Relaxed structures from a DFT study of Cl at the coincidence interface of Cu(111) with Ta-terminated WC-type TaN(0001)

They can include metastable forms and reference structures, such as a clean host or a free molecule. Learned potentials proposed many of the starting structures, and made any amorphous part.

A periodic cell (ClCu83N27Ta36), relaxed in r2SCAN with the first 30 atoms held:
147
Lattice="7.5849 4.3791 0 -7.5849 4.3791 0 0 0 25.7241" pbc="T T T"
N 2.486 1.462 21.23
N -0.05 2.927 21.23
N 5.007 2.927 21.23
N -2.579 4.377 21.23
N 2.478 4.377 21.23
N 7.535 4.377 21.23
N -0.042 5.841 21.23
N 5.015 5.841 21.23
N 2.478 7.306 21.23
Ta -0.865 1.463 22.699
Ta -3.431 2.9 22.699
Ta 1.626 2.899 22.699
Ta -5.96 4.403 22.699
Ta -0.904 4.404 22.699
Ta 4.153 4.404 22.699
Ta -3.393 5.842 22.699
Ta 1.664 5.842 22.699
Ta -0.902 7.279 22.699
Cu -1.906 1.466 25.014
Cu 0.795 1.462 24.975
Cu -5.442 3.501 25.014
Cu -0.385 3.5 25.014
Cu 4.672 3.501 25.014
Cu -2.908 3.8 25.014
Cu 2.149 3.8 25.014
Cu -4.434 5.844 25.014
Cu -1.733 5.841 24.975
Cu 0.622 5.845 25.014
Cu 3.324 5.841 24.975
Cu -0.38 8.179 25.014
Cu -0.482 0.771 1.358
Cu -4.217 2.914 1.357
Cu -1.729 2.921 1.351
Cu 0.84 2.914 1.36
Cu 3.327 2.921 1.351
Cu -5.548 5.078 1.359
Cu -3.008 5.147 1.361
Cu -0.49 5.078 1.356
Cu 2.049 5.148 1.358
Cu 4.566 5.078 1.36
Cu -1.689 7.293 1.357
Cu 0.798 7.3 1.353
Cu -2.987 2.183 3.415
Cu -0.458 2.198 3.418
Cu 2.071 2.183 3.42
Cu -6.796 4.379 3.418
Cu -4.257 4.381 3.414
Cu -1.732 4.377 3.416
Cu 0.803 4.381 3.414
Cu 3.321 4.377 3.417
Cu 5.857 4.378 3.411
Cu -2.989 6.576 3.416
Cu -0.458 6.559 3.418
Cu 2.07 6.576 3.415
Cu -1.719 1.458 5.467
Cu 0.806 1.459 5.476
Cu -5.521 3.649 5.468
Cu -2.986 3.648 5.468
Cu 2.069 3.647 5.479
Cu 4.595 3.648 5.473
Cu -0.455 3.652 5.477
Cu -4.248 5.837 5.479
Cu -1.727 5.835 5.469
Cu 0.81 5.84 5.476
Cu 3.333 5.837 5.472
Cu -0.466 8.022 5.474
Cu -0.452 0.719 7.53
Cu -4.255 2.923 7.514
Cu -1.71 2.92 7.526
Cu 0.809 2.919 7.539
Cu 3.338 2.912 7.537
Cu -5.508 5.105 7.526
Cu -2.976 5.101 7.544
Cu -0.456 5.122 7.523
Cu 2.074 5.104 7.536
Cu 4.612 5.111 7.518
Cu -1.732 7.29 7.535
Cu 0.804 7.304 7.539
Cu -2.982 2.211 9.545
Cu -0.441 2.158 9.588
Cu 2.062 2.206 9.586
Cu -6.732 4.392 9.602
Cu -4.244 4.362 9.588
Cu -1.679 4.381 9.59
Cu 0.796 4.382 9.59
Cu 3.376 4.374 9.571
Cu 5.873 4.374 9.589
Cu -3.013 6.539 9.624
Cu 2.057 6.535 9.581
Cu -0.489 6.605 9.596
Cu -1.806 1.436 11.64
Cu 3.473 6.013 11.624
Cu 0.827 1.486 11.725
Cu -5.462 3.522 11.675
Cu -0.441 3.503 11.66
Cu 4.855 3.478 11.693
Cu -2.91 3.748 11.674
Cu -4.384 5.751 11.655
Cu -1.757 5.76 11.733
Cu 0.556 5.923 11.666
Cu -0.323 8.213 11.704
Cl 2.375 4.2 12.317
Ta -0.87 1.47 14.007
Ta -3.431 2.91 14.024
Ta -5.954 4.406 14.012
Ta -0.911 4.399 14.022
Ta 4.193 4.399 14.04
Ta -3.394 5.834 14.02
Ta 1.636 5.878 14.039
Ta -0.909 7.276 14.006
Ta 1.595 2.853 14.066
N 2.484 1.459 15.496
N -0.055 2.923 15.496
N 5.009 2.927 15.489
N -2.58 4.379 15.485
N 2.477 4.38 15.482
N 7.532 4.377 15.478
N -0.047 5.846 15.489
N 5.017 5.843 15.487
N 2.474 7.312 15.488
Ta -0.892 1.46 16.914
Ta -3.42 2.922 16.914
Ta 1.637 2.923 16.924
Ta -5.95 4.381 16.915
Ta -0.891 4.382 16.915
Ta 4.164 4.382 16.917
Ta -3.42 5.843 16.915
Ta 1.636 5.841 16.916
Ta -0.891 7.303 16.912
N 2.481 1.462 18.362
N -0.05 2.923 18.362
N 5.008 2.922 18.36
N -2.577 4.381 18.358
N 2.48 4.383 18.361
N 7.536 4.381 18.359
N -0.048 5.842 18.36
N 5.009 5.842 18.36
N 2.48 7.301 18.36
Ta -0.891 1.462 19.808
Ta -3.419 2.922 19.807
Ta 1.638 2.922 19.809
Ta -5.947 4.381 19.808
Ta -0.891 4.381 19.808
Ta 4.167 4.381 19.808
Ta -3.419 5.841 19.808
Ta 1.637 5.842 19.808
Ta -0.89 7.301 19.807

A periodic cell (ClCu83N27Ta36), relaxed in r2SCAN with the first 30 atoms held:
147
Lattice="7.5849 4.3791 0 -7.5849 4.3791 0 0 0 25.7241" pbc="T T T"
N 2.486 1.462 21.23
N -0.05 2.927 21.23
N 5.007 2.927 21.23
N -2.579 4.377 21.23
N 2.478 4.377 21.23
N 7.535 4.377 21.23
N -0.042 5.841 21.23
N 5.015 5.841 21.23
N 2.478 7.306 21.23
Ta -0.865 1.463 22.699
Ta -3.431 2.9 22.699
Ta 1.626 2.899 22.699
Ta -5.96 4.403 22.699
Ta -0.904 4.404 22.699
Ta 4.153 4.404 22.699
Ta -3.393 5.842 22.699
Ta 1.664 5.842 22.699
Ta -0.902 7.279 22.699
Cu -1.906 1.466 25.014
Cu 0.795 1.462 24.975
Cu -5.442 3.501 25.014
Cu -0.385 3.5 25.014
Cu 4.672 3.501 25.014
Cu -2.908 3.8 25.014
Cu 2.149 3.8 25.014
Cu -4.434 5.844 25.014
Cu -1.733 5.841 24.975
Cu 0.622 5.845 25.014
Cu 3.324 5.841 24.975
Cu -0.38 8.179 25.014
Cu -1.746 2.938 1.349
Cu -0.496 0.788 1.354
Cu -4.235 2.933 1.359
Cu 0.822 2.933 1.359
Cu 3.31 2.938 1.35
Cu -5.566 5.096 1.358
Cu -0.51 5.094 1.357
Cu 4.548 5.095 1.358
Cu -3.028 5.167 1.355
Cu 2.03 5.165 1.354
Cu -1.705 7.312 1.359
Cu 0.783 7.317 1.351
Cu -3.016 2.214 3.41
Cu -0.49 2.229 3.413
Cu 2.039 2.216 3.412
Cu -6.824 4.41 3.415
Cu -4.288 4.413 3.412
Cu -1.772 4.411 3.411
Cu 0.77 4.413 3.411
Cu 3.289 4.41 3.414
Cu 5.83 4.414 3.405
Cu -3.019 6.609 3.414
Cu -0.488 6.593 3.411
Cu 2.039 6.603 3.41
Cu -1.764 1.508 5.471
Cu 0.763 1.506 5.463
Cu -5.561 3.685 5.457
Cu -3.033 3.694 5.471
Cu -0.514 3.707 5.455
Cu 2.026 3.7 5.468
Cu 4.567 3.708 5.457
Cu -4.292 5.886 5.468
Cu -1.766 5.886 5.47
Cu 0.765 5.886 5.473
Cu 3.294 5.889 5.471
Cu -0.505 8.07 5.47
Cu -0.506 0.784 7.522
Cu -4.312 2.983 7.531
Cu -1.779 2.985 7.529
Cu 0.722 2.994 7.476
Cu 3.311 2.995 7.486
Cu -5.566 5.147 7.492
Cu -3.045 5.167 7.529
Cu -0.512 5.179 7.532
Cu 2.023 5.168 7.531
Cu 4.548 5.181 7.537
Cu -1.782 7.363 7.531
Cu 0.749 7.356 7.534
Cu -0.613 2.219 9.585
Cu -3.069 2.299 9.614
Cu -6.844 4.41 9.589
Cu -4.292 4.416 9.595
Cu -1.775 4.462 9.606
Cu 3.338 4.534 9.631
Cu 5.802 4.452 9.605
Cu 0.692 4.556 9.621
Cu -3.007 6.605 9.59
Cu 1.996 6.624 9.603
Cu -0.549 6.677 9.622
Cl 1.922 2.462 9.866
Cu -5.546 3.624 11.641
Cu -0.537 3.627 11.644
Cu -1.951 1.58 11.717
Cu 4.628 3.629 11.656
Cu -3.048 3.926 11.719
Cu -1.831 5.944 11.746
Cu 0.529 5.971 11.742
Cu 3.289 6.013 11.74
Cu -0.478 8.272 11.707
Cu 0.66 1.562 11.838
Cu -4.503 5.98 11.796
Cu 2.056 4.05 11.867
Ta -0.869 1.444 14.029
Ta -3.412 2.893 14.027
Ta -5.952 4.395 14.014
Ta -0.888 4.401 14.013
Ta 4.152 4.398 14.009
Ta -3.384 5.826 14.03
Ta 1.667 5.838 14.031
Ta -0.891 7.273 14.028
Ta 1.635 2.888 14.064
N 2.494 1.453 15.499
N -0.046 2.919 15.498
N 5.012 2.92 15.49
N -2.567 4.371 15.492
N 2.484 4.371 15.497
N 7.54 4.369 15.493
N -0.034 5.836 15.492
N 5.019 5.833 15.492
N 2.487 7.299 15.49
Ta -0.885 1.456 16.918
Ta -3.412 2.917 16.916
Ta 1.644 2.916 16.924
Ta -5.94 4.375 16.915
Ta -0.883 4.376 16.915
Ta 4.172 4.375 16.914
Ta -3.412 5.836 16.918
Ta 1.644 5.836 16.918
Ta -0.885 7.296 16.916
N 2.486 1.457 18.364
N -0.045 2.919 18.364
N 5.013 2.919 18.362
N -2.571 4.377 18.362
N 2.486 4.378 18.363
N 7.542 4.377 18.362
N -0.043 5.837 18.362
N 5.013 5.837 18.362
N 2.485 7.298 18.362
Ta -0.889 1.46 19.809
Ta -3.416 2.92 19.808
Ta 1.64 2.92 19.81
Ta -5.944 4.379 19.808
Ta -0.888 4.379 19.809
Ta 4.169 4.379 19.808
Ta -3.417 5.839 19.809
Ta 1.64 5.839 19.809
Ta -0.888 7.299 19.808

A periodic cell (ClCu83N27Ta36), relaxed in r2SCAN with the first 30 atoms held:
147
Lattice="7.5849 4.3791 0 -7.5849 4.3791 0 0 0 25.7241" pbc="T T T"
N 2.486 1.462 21.23
N -0.05 2.927 21.23
N 5.007 2.927 21.23
N -2.579 4.377 21.23
N 2.478 4.377 21.23
N 7.535 4.377 21.23
N -0.042 5.841 21.23
N 5.015 5.841 21.23
N 2.478 7.306 21.23
Ta -0.865 1.463 22.699
Ta -3.431 2.9 22.699
Ta 1.626 2.899 22.699
Ta -5.96 4.403 22.699
Ta -0.904 4.404 22.699
Ta 4.153 4.404 22.699
Ta -3.393 5.842 22.699
Ta 1.664 5.842 22.699
Ta -0.902 7.279 22.699
Cu -1.906 1.466 25.014
Cu 0.795 1.462 24.975
Cu -5.442 3.501 25.014
Cu -0.385 3.5 25.014
Cu 4.672 3.501 25.014
Cu -2.908 3.8 25.014
Cu 2.149 3.8 25.014
Cu -4.434 5.844 25.014
Cu -1.733 5.841 24.975
Cu 0.622 5.845 25.014
Cu 3.324 5.841 24.975
Cu -0.38 8.179 25.014
Cu -1.729 2.922 1.349
Cu -0.479 0.771 1.358
Cu -4.215 2.915 1.356
Cu 0.84 2.914 1.358
Cu 3.328 2.92 1.351
Cu -5.547 5.078 1.358
Cu -3.008 5.149 1.357
Cu -0.489 5.079 1.359
Cu 2.05 5.149 1.357
Cu 4.565 5.078 1.358
Cu -1.687 7.293 1.357
Cu 0.801 7.301 1.351
Cu -2.983 2.184 3.414
Cu -0.459 2.201 3.413
Cu 2.073 2.182 3.415
Cu -6.788 4.378 3.416
Cu -4.253 4.38 3.409
Cu -1.733 4.38 3.413
Cu 0.804 4.382 3.409
Cu 3.324 4.374 3.414
Cu 5.861 4.38 3.407
Cu -2.984 6.576 3.414
Cu -0.451 6.565 3.413
Cu 2.075 6.578 3.413
Cu -1.713 1.461 5.472
Cu 0.799 1.467 5.458
Cu -2.978 3.647 5.469
Cu 2.072 3.649 5.472
Cu -5.512 3.653 5.471
Cu -0.451 3.657 5.471
Cu 4.603 3.652 5.473
Cu -4.244 5.844 5.47
Cu -1.703 5.849 5.457
Cu 0.818 5.841 5.472
Cu 3.343 5.826 5.457
Cu -0.455 8.029 5.475
Cu -0.447 0.719 7.537
Cu -4.251 2.878 7.474
Cu -1.699 2.919 7.535
Cu 0.807 2.923 7.532
Cu 3.338 2.925 7.541
Cu -5.54 5.137 7.486
Cu -2.938 5.129 7.472
Cu -0.44 5.118 7.532
Cu 2.084 5.101 7.532
Cu 4.618 5.114 7.531
Cu -1.722 7.304 7.534
Cu 0.814 7.297 7.543
Cu -2.965 2.149 9.607
Cu -0.46 2.145 9.613
Cu 2.02 2.275 9.621
Cl -4.134 4.333 9.642
Cu -6.783 4.385 9.613
Cu -1.587 4.388 9.63
Cu 0.817 4.378 9.605
Cu 3.384 4.382 9.612
Cu 5.871 4.379 9.627
Cu 2.028 6.472 9.623
Cu -2.959 6.594 9.612
Cu -0.473 6.609 9.611
Cu -1.886 1.45 11.705
Cu 0.788 1.451 11.749
Cu -0.349 3.504 11.698
Cu 4.694 3.506 11.713
Cu 2.154 3.793 11.691
Cu 0.65 5.817 11.685
Cu -0.365 8.168 11.708
Cu -5.453 3.453 11.78
Cu -2.829 3.804 11.8
Cu 3.349 5.814 11.759
Cu -4.448 5.886 11.774
Cu -1.694 5.868 11.757
Ta -0.866 1.459 14.028
Ta -3.438 2.894 14.041
Ta 1.627 2.902 14.014
Ta -5.96 4.411 14.035
Ta -0.904 4.402 14.013
Ta 4.159 4.402 14.032
Ta -3.386 5.841 14.036
Ta 1.661 5.843 14.014
Ta -0.906 7.287 14.031
N 2.487 1.465 15.494
N -0.05 2.928 15.488
N 5.007 2.93 15.498
N -2.578 4.376 15.494
N 2.477 4.378 15.489
N 7.533 4.378 15.497
N -0.043 5.842 15.488
N 5.016 5.84 15.498
N 2.475 7.306 15.495
Ta -0.891 1.463 16.917
Ta -3.419 2.922 16.919
Ta 1.638 2.923 16.913
Ta -5.947 4.382 16.918
Ta -0.89 4.381 16.913
Ta 4.166 4.381 16.918
Ta -3.419 5.842 16.919
Ta 1.637 5.841 16.914
Ta -0.89 7.301 16.918
N 2.481 1.463 18.362
N -0.047 2.923 18.361
N 5.009 2.922 18.364
N -2.575 4.381 18.362
N 2.479 4.382 18.361
N 7.537 4.382 18.363
N -0.047 5.841 18.361
N 5.01 5.841 18.364
N 2.48 7.301 18.363
Ta -0.89 1.462 19.809
Ta -3.418 2.922 19.809
Ta 1.638 2.922 19.808
Ta -5.947 4.381 19.809
Ta -0.89 4.381 19.808
Ta 4.167 4.381 19.809
Ta -3.419 5.841 19.809
Ta 1.637 5.841 19.808
Ta -0.89 7.301 19.809

A periodic cell (ClCu83N27Ta36), relaxed in r2SCAN with the first 30 atoms held:
147
Lattice="7.5849 4.3791 0 -7.5849 4.3791 0 0 0 25.7241" pbc="T T T"
N 2.486 1.462 21.23
N -0.05 2.927 21.23
N 5.007 2.927 21.23
N -2.579 4.377 21.23
N 2.478 4.377 21.23
N 7.535 4.377 21.23
N -0.042 5.841 21.23
N 5.015 5.841 21.23
N 2.478 7.306 21.23
Ta -0.865 1.463 22.699
Ta -3.431 2.9 22.699
Ta 1.626 2.899 22.699
Ta -5.96 4.403 22.699
Ta -0.904 4.404 22.699
Ta 4.153 4.404 22.699
Ta -3.393 5.842 22.699
Ta 1.664 5.842 22.699
Ta -0.902 7.279 22.699
Cu -1.906 1.466 25.014
Cu 0.795 1.462 24.975
Cu -5.442 3.501 25.014
Cu -0.385 3.5 25.014
Cu 4.672 3.501 25.014
Cu -2.908 3.8 25.014
Cu 2.149 3.8 25.014
Cu -4.434 5.844 25.014
Cu -1.733 5.841 24.975
Cu 0.622 5.845 25.014
Cu 3.324 5.841 24.975
Cu -0.38 8.179 25.014
Cu -1.734 2.92 1.348
Cu 3.324 2.922 1.349
Cu 0.797 7.299 1.349
Cu -0.483 0.77 1.355
Cu -4.22 2.915 1.355
Cu 0.836 2.913 1.355
Cu -5.551 5.078 1.356
Cu -3.012 5.149 1.357
Cu -0.495 5.077 1.358
Cu 2.043 5.147 1.355
Cu 4.564 5.076 1.356
Cu -1.691 7.292 1.357
Cu -2.993 2.181 3.412
Cu -0.465 2.197 3.411
Cu 2.066 2.182 3.412
Cu -6.798 4.375 3.412
Cu -4.263 4.381 3.407
Cu -1.743 4.375 3.414
Cu 0.795 4.376 3.407
Cu 3.315 4.378 3.412
Cu 5.855 4.379 3.407
Cu -2.993 6.577 3.413
Cu -0.462 6.56 3.414
Cu 2.065 6.574 3.412
Cu -1.731 1.459 5.465
Cu 0.796 1.457 5.46
Cu -5.525 3.647 5.465
Cu -3.005 3.646 5.463
Cu 2.061 3.646 5.465
Cu -0.47 3.65 5.469
Cu 4.592 3.655 5.463
Cu -4.256 5.838 5.467
Cu -1.731 5.836 5.468
Cu 0.802 5.83 5.462
Cu 3.325 5.836 5.471
Cu -0.469 8.022 5.469
Cu -0.464 0.72 7.512
Cu -4.269 2.914 7.536
Cu -1.746 2.925 7.51
Cu 0.793 2.92 7.512
Cu 3.343 2.928 7.51
Cu -5.515 5.11 7.511
Cu -2.991 5.098 7.527
Cu -0.457 5.113 7.527
Cu 2.072 5.098 7.536
Cu 4.595 5.117 7.535
Cu -1.738 7.299 7.528
Cu 0.8 7.277 7.51
Cu -0.494 2.167 9.527
Cu 2.064 2.221 9.526
Cu -6.754 4.358 9.526
Cu -3.015 2.222 9.6
Cu -4.272 4.376 9.593
Cu -1.693 4.384 9.579
Cu 0.808 4.361 9.594
Cu 3.373 4.376 9.601
Cu 5.865 4.388 9.595
Cu -3 6.53 9.582
Cu 2.043 6.527 9.601
Cu -0.49 6.589 9.58
Cu -0.449 3.561 11.614
Cu -4.336 5.86 11.611
Cu -0.395 8.076 11.611
Cu -1.953 1.447 11.69
Cu -5.404 3.456 11.693
Cu 4.692 3.515 11.675
Cu -2.928 3.792 11.669
Cu 2.175 3.838 11.69
Cu -1.727 5.833 11.736
Cu 0.642 5.811 11.669
Cu 3.327 5.835 11.727
Cl 0.797 1.46 12.177
Ta -3.427 2.906 14.009
Ta -0.909 4.418 14.021
Ta 4.155 4.396 14.01
Ta -3.378 5.839 14.019
Ta 1.655 5.844 14.009
Ta -0.914 7.267 14.019
Ta -0.872 1.464 14.051
Ta 1.628 2.905 14.051
Ta -5.958 4.398 14.051
N 2.49 1.462 15.505
N -0.053 2.931 15.506
N 5.005 2.926 15.489
N -2.578 4.378 15.489
N 2.477 4.378 15.484
N 7.531 4.374 15.505
N -0.044 5.842 15.489
N 5.013 5.842 15.483
N 2.478 7.306 15.484
Ta -0.893 1.462 16.922
Ta -3.418 2.923 16.911
Ta 1.638 2.924 16.922
Ta -5.946 4.38 16.922
Ta -0.891 4.382 16.918
Ta 4.166 4.381 16.911
Ta -3.419 5.841 16.917
Ta 1.636 5.842 16.911
Ta -0.891 7.302 16.917
N 2.482 1.462 18.364
N -0.049 2.923 18.364
N 5.008 2.923 18.362
N -2.577 4.38 18.362
N 2.481 4.382 18.361
N 7.536 4.381 18.364
N -0.046 5.842 18.362
N 5.008 5.841 18.361
N 2.481 7.301 18.361
Ta -0.891 1.462 19.81
Ta -3.418 2.922 19.807
Ta 1.638 2.922 19.81
Ta -5.946 4.381 19.81
Ta -0.89 4.381 19.809
Ta 4.167 4.381 19.808
Ta -3.419 5.841 19.809
Ta 1.638 5.841 19.807
Ta -0.89 7.301 19.809

A periodic cell (ClCu84N27Ta36), relaxed in r2SCAN with the first 30 atoms held:
148
Lattice="7.5849 4.3791 0 -7.5849 4.3791 0 0 0 25.7241" pbc="T T T"
N 2.486 1.462 21.23
N -0.05 2.927 21.23
N 5.007 2.927 21.23
N -2.579 4.377 21.23
N 2.478 4.377 21.23
N 7.535 4.377 21.23
N -0.042 5.841 21.23
N 5.015 5.841 21.23
N 2.478 7.306 21.23
Ta -0.865 1.463 22.699
Ta -3.431 2.9 22.699
Ta 1.626 2.899 22.699
Ta -5.96 4.403 22.699
Ta -0.904 4.404 22.699
Ta 4.153 4.404 22.699
Ta -3.393 5.842 22.699
Ta 1.664 5.842 22.699
Ta -0.902 7.279 22.699
Cu -1.906 1.466 25.014
Cu 0.795 1.462 24.975
Cu -5.442 3.501 25.014
Cu -0.385 3.5 25.014
Cu 4.672 3.501 25.014
Cu -2.908 3.8 25.014
Cu 2.149 3.8 25.014
Cu -4.434 5.844 25.014
Cu -1.733 5.841 24.975
Cu 0.622 5.845 25.014
Cu 3.324 5.841 24.975
Cu -0.38 8.179 25.014
Cu -0.5 0.809 1.341
Cu -4.233 2.955 1.341
Cu -1.747 2.959 1.335
Cu 0.825 2.953 1.348
Cu 3.313 2.956 1.341
Cu -5.567 5.116 1.343
Cu -0.506 5.113 1.349
Cu -3.023 5.189 1.344
Cu 2.032 5.185 1.343
Cu -1.701 7.331 1.35
Cu 0.784 7.336 1.339
Cu 4.547 5.114 1.351
Cu -3.022 2.256 3.382
Cu -0.495 2.269 3.387
Cu 2.042 2.252 3.393
Cu -6.827 4.45 3.383
Cu -1.762 4.449 3.395
Cu 0.776 4.444 3.396
Cu 3.291 4.439 3.4
Cu 5.823 4.448 3.393
Cu -4.286 4.455 3.379
Cu -3.01 6.647 3.4
Cu -0.481 6.628 3.394
Cu 2.042 6.643 3.386
Cu -1.792 1.569 5.423
Cu 0.749 1.567 5.419
Cu -5.562 3.751 5.413
Cu -3.033 3.758 5.421
Cu -4.287 5.947 5.435
Cu -1.748 5.944 5.444
Cu 0.775 5.93 5.44
Cu 3.289 5.926 5.426
Cu -0.507 8.129 5.429
Cu 2.028 3.735 5.459
Cu 4.552 3.749 5.469
Cu -0.502 3.751 5.451
Cu -0.564 0.885 7.429
Cu -4.294 3.029 7.431
Cu -5.585 5.258 7.424
Cu 0.755 3.049 7.507
Cu 3.286 3.042 7.546
Cu -1.796 3.067 7.489
Cu -0.492 5.239 7.513
Cu 2.04 5.217 7.493
Cu 4.534 5.246 7.529
Cu -3.014 5.251 7.463
Cu -1.767 7.436 7.508
Cu 0.75 7.422 7.457
Cu -4.354 4.531 9.365
Cu -6.935 4.606 9.377
Cu -0.545 2.414 9.513
Cu 2.039 6.714 9.46
Cu -3.037 2.373 9.606
Cu 1.984 2.364 9.614
Cu -1.767 4.538 9.575
Cu 3.343 4.513 9.638
Cu 5.793 4.522 9.572
Cu 0.805 4.564 9.564
Cu -3.04 6.652 9.565
Cu -0.514 6.726 9.555
Cu -5.801 3.981 11.288
Cu -3.382 4.596 11.538
Cu 0.163 1.533 11.578
Cu 0.907 6.183 11.585
Cu -0.557 8.113 11.634
Cu -1.727 3.072 11.747
Cu 3.272 6.683 11.728
Cu 4.726 2.993 11.847
Cu 0.441 3.851 11.814
Cu 5.148 5.279 11.818
Cu -1.309 5.638 11.767
Cu 2.703 4.404 11.919
Cl 2.524 1.559 12.373
Ta -0.894 1.437 14.018
Ta -3.38 2.898 14.034
Ta -5.975 4.312 13.997
Ta 1.666 5.805 14.018
Ta -0.908 7.263 14.02
Ta 1.626 2.95 14.084
Ta -0.893 4.356 14.05
Ta 4.182 4.366 14.082
Ta -3.36 5.819 14.081
N 2.485 1.437 15.486
N -0.045 2.908 15.505
N 5.021 2.904 15.518
N -2.563 4.364 15.516
N 2.484 4.37 15.517
N 7.543 4.359 15.48
N -0.042 5.822 15.495
N 5.021 5.829 15.502
N 2.488 7.28 15.484
Ta -0.882 1.448 16.92
Ta -3.416 2.911 16.924
Ta 1.643 2.905 16.933
Ta -5.942 4.367 16.912
Ta -0.883 4.37 16.931
Ta 4.172 4.369 16.937
Ta -3.416 5.827 16.935
Ta 1.641 5.831 16.922
Ta -0.881 7.287 16.923
N 2.483 1.45 18.366
N -0.045 2.911 18.369
N 5.014 2.913 18.372
N -2.573 4.371 18.371
N 2.483 4.373 18.371
N 7.543 4.373 18.363
N -0.042 5.834 18.368
N 5.015 5.834 18.366
N 2.484 7.294 18.364
Ta -0.888 1.457 19.811
Ta -3.417 2.917 19.812
Ta 1.64 2.917 19.814
Ta -5.945 4.376 19.81
Ta -0.888 4.376 19.814
Ta 4.169 4.377 19.815
Ta -3.417 5.836 19.815
Ta 1.64 5.837 19.812
Ta -0.887 7.297 19.812

A periodic cell (Cu84N27Ta36), relaxed in r2SCAN with the first 30 atoms held:
147
Lattice="7.5849 4.3791 0 -7.5849 4.3791 0 0 0 25.7241" pbc="T T T"
N 2.486 1.462 21.23
N -0.05 2.927 21.23
N 5.007 2.927 21.23
N -2.579 4.377 21.23
N 2.478 4.377 21.23
N 7.535 4.377 21.23
N -0.042 5.841 21.23
N 5.015 5.841 21.23
N 2.478 7.306 21.23
Ta -0.865 1.463 22.699
Ta -3.431 2.9 22.699
Ta 1.626 2.899 22.699
Ta -5.96 4.403 22.699
Ta -0.904 4.404 22.699
Ta 4.153 4.404 22.699
Ta -3.393 5.842 22.699
Ta 1.664 5.842 22.699
Ta -0.902 7.279 22.699
Cu -1.906 1.466 25.014
Cu 0.795 1.462 24.975
Cu -5.442 3.501 25.014
Cu -0.385 3.5 25.014
Cu 4.672 3.501 25.014
Cu -2.908 3.8 25.014
Cu 2.149 3.8 25.014
Cu -4.434 5.844 25.014
Cu -1.733 5.841 24.975
Cu 0.622 5.845 25.014
Cu 3.324 5.841 24.975
Cu -0.38 8.179 25.014
Cu -0.482 0.771 1.366
Cu -4.22 2.917 1.366
Cu -1.732 2.923 1.36
Cu 0.836 2.917 1.366
Cu 3.325 2.924 1.36
Cu -5.55 5.082 1.368
Cu -0.493 5.082 1.368
Cu 4.564 5.082 1.368
Cu -3.011 5.151 1.366
Cu 2.046 5.151 1.366
Cu -1.692 7.296 1.366
Cu 0.796 7.303 1.36
Cu -2.991 2.187 3.432
Cu -0.464 2.201 3.432
Cu 2.066 2.187 3.432
Cu -6.797 4.382 3.433
Cu -4.26 4.384 3.428
Cu -1.74 4.382 3.433
Cu 0.796 4.384 3.428
Cu 3.316 4.382 3.433
Cu 5.853 4.384 3.428
Cu -2.992 6.58 3.431
Cu -0.463 6.567 3.432
Cu 2.065 6.58 3.431
Cu -1.727 1.466 5.495
Cu 0.799 1.465 5.495
Cu -5.523 3.658 5.495
Cu -2.996 3.653 5.496
Cu -0.467 3.658 5.495
Cu 2.061 3.653 5.496
Cu 4.59 3.658 5.495
Cu -4.255 5.846 5.495
Cu -1.729 5.845 5.495
Cu 0.802 5.846 5.495
Cu 3.328 5.845 5.495
Cu -0.467 8.032 5.496
Cu -0.459 0.732 7.559
Cu -4.264 2.929 7.559
Cu -1.728 2.929 7.563
Cu 0.793 2.929 7.559
Cu 3.329 2.929 7.563
Cu -5.514 5.124 7.558
Cu -2.987 5.111 7.559
Cu -0.457 5.124 7.559
Cu 2.069 5.11 7.559
Cu 4.599 5.124 7.558
Cu -1.735 7.308 7.559
Cu 0.801 7.308 7.563
Cu -3.016 2.232 9.624
Cu -0.475 2.164 9.624
Cu 2.041 2.233 9.623
Cu -6.742 4.396 9.624
Cu -4.252 4.391 9.63
Cu -1.685 4.396 9.625
Cu 0.805 4.391 9.631
Cu 3.371 4.396 9.625
Cu 5.861 4.391 9.63
Cu -3.004 6.543 9.624
Cu 2.053 6.543 9.624
Cu -0.487 6.612 9.623
Cu -1.896 1.474 11.697
Cu 0.805 1.474 11.741
Cu -5.422 3.519 11.698
Cu -0.365 3.517 11.7
Cu 4.691 3.519 11.699
Cu -2.902 3.814 11.706
Cu 2.155 3.814 11.706
Cu -4.423 5.853 11.697
Cu -1.724 5.854 11.74
Cu 0.632 5.853 11.697
Cu 3.332 5.854 11.741
Cu -0.374 8.193 11.706
Ta -0.865 1.458 14.015
Ta -3.432 2.898 14.016
Ta 1.624 2.898 14.016
Ta -5.961 4.402 14.015
Ta -0.905 4.402 14.016
Ta 4.152 4.402 14.016
Ta -3.393 5.838 14.015
Ta 1.664 5.838 14.015
Ta -0.904 7.277 14.016
N 2.486 1.46 15.484
N -0.051 2.925 15.485
N 5.005 2.925 15.485
N -2.579 4.375 15.485
N 2.477 4.375 15.485
N 7.534 4.375 15.485
N -0.043 5.84 15.484
N 5.014 5.839 15.484
N 2.477 7.304 15.485
Ta -0.891 1.46 16.909
Ta -3.419 2.92 16.91
Ta 1.638 2.921 16.91
Ta -5.947 4.379 16.909
Ta -0.89 4.379 16.909
Ta 4.166 4.379 16.909
Ta -3.419 5.84 16.909
Ta 1.637 5.84 16.909
Ta -0.89 7.3 16.91
N 2.481 1.461 18.357
N -0.048 2.921 18.357
N 5.008 2.921 18.357
N -2.576 4.38 18.357
N 2.48 4.38 18.357
N 7.537 4.38 18.357
N -0.047 5.84 18.357
N 5.009 5.84 18.357
N 2.48 7.3 18.357
Ta -0.891 1.461 19.805
Ta -3.418 2.921 19.805
Ta 1.638 2.922 19.805
Ta -5.947 4.38 19.805
Ta -0.89 4.38 19.805
Ta 4.167 4.38 19.805
Ta -3.419 5.841 19.805
Ta 1.637 5.841 19.805
Ta -0.89 7.301 19.805
